Relaxed crystal structures

Sc2ZrAg (P4/mmm), relaxed in r2SCAN:
{"group": "P4/mmm", "cell": {"a": 3.242, "c": 8.325}, "sites": [["Sc", "2g", 0, 0, 0.2699], ["Zr", "1c", 0.5, 0.5, 0], ["Ag", "1d", 0.5, 0.5, 0.5]]}

Sc2ZrAg (Fm-3m), relaxed in r2SCAN:
{"group": "Fm-3m", "cell": {"a": 7.019}, "sites": [["Sc", "8c", 0.25, 0.25, 0.25], ["Zr", "4a", 0, 0, 0], ["Ag", "4b", 0.5, 0.5, 0.5]]}

Sc2ZrAg (Fm-3m), relaxed in LDA:
{"group": "Fm-3m", "cell": {"a": 6.821}, "sites": [["Sc", "8c", 0.25, 0.25, 0.25], ["Zr", "4a", 0, 0, 0], ["Ag", "4b", 0.5, 0.5, 0.5]]}

Sc2AlSi (Amm2), relaxed in r2SCAN:
{"group": "Amm2", "cell": {"a": 3.813, "b": 4.047, "c": 10.169}, "sites": [["Sc", "2a", 0, 0, 0], ["Sc", "2b", 0.5, 0, 0.279], ["Al", "2a", 0, 0, 0.7159], ["Si", "2b", 0.5, 0, 0.5584]]}

Sc2PdAl (P4/mmm), relaxed in r2SCAN:
{"group": "P4/mmm", "cell": {"a": 3.368, "c": 6.58}, "sites": [["Sc", "2g", 0, 0, 0.24], ["Pd", "1c", 0.5, 0.5, 0], ["Al", "1d", 0.5, 0.5, 0.5]]}

Sc2PdAl (Fm-3m), relaxed in r2SCAN:
{"group": "Fm-3m", "cell": {"a": 6.713}, "sites": [["Sc", "8c", 0.25, 0.25, 0.25], ["Pd", "4a", 0, 0, 0], ["Al", "4b", 0.5, 0.5, 0.5]]}

Sc2GaSi (P21/m), relaxed in r2SCAN:
{"group": "P2_1/m", "cell": {"a": 5.407, "b": 3.763, "c": 7.855, "beta": 107.76}, "sites": [["Sc", "2e", 0.2014, 0.25, 0.4275], ["Sc", "2e", 0.7144, 0.25, 0.9336], ["Ga", "2e", 0.6255, 0.25, 0.2909], ["Si", "2e", 0.1335, 0.25, 0.7907]]}

Sc2PdGe (P21/m), relaxed in r2SCAN:
{"group": "P2_1/m", "cell": {"a": 5.486, "b": 4.171, "c": 7.156, "beta": 110.22}, "sites": [["Sc", "2e", 0.2117, 0.25, 0.4377], ["Sc", "2e", 0.2219, 0.25, 0.9163], ["Pd", "2e", 0.6514, 0.25, 0.2913], ["Ge", "2e", 0.6817, 0.25, 0.7944]]}

Sc2PdGe (Fm-3m), relaxed in r2SCAN:
{"group": "Fm-3m", "cell": {"a": 6.647}, "sites": [["Sc", "8c", 0.25, 0.25, 0.25], ["Pd", "4a", 0, 0, 0], ["Ge", "4b", 0.5, 0.5, 0.5]]}

Sc2AgAl (Fm-3m), relaxed in r2SCAN:
{"group": "Fm-3m", "cell": {"a": 6.836}, "sites": [["Sc", "8c", 0.25, 0.25, 0.25], ["Ag", "4a", 0, 0, 0], ["Al", "4b", 0.5, 0.5, 0.5]]}
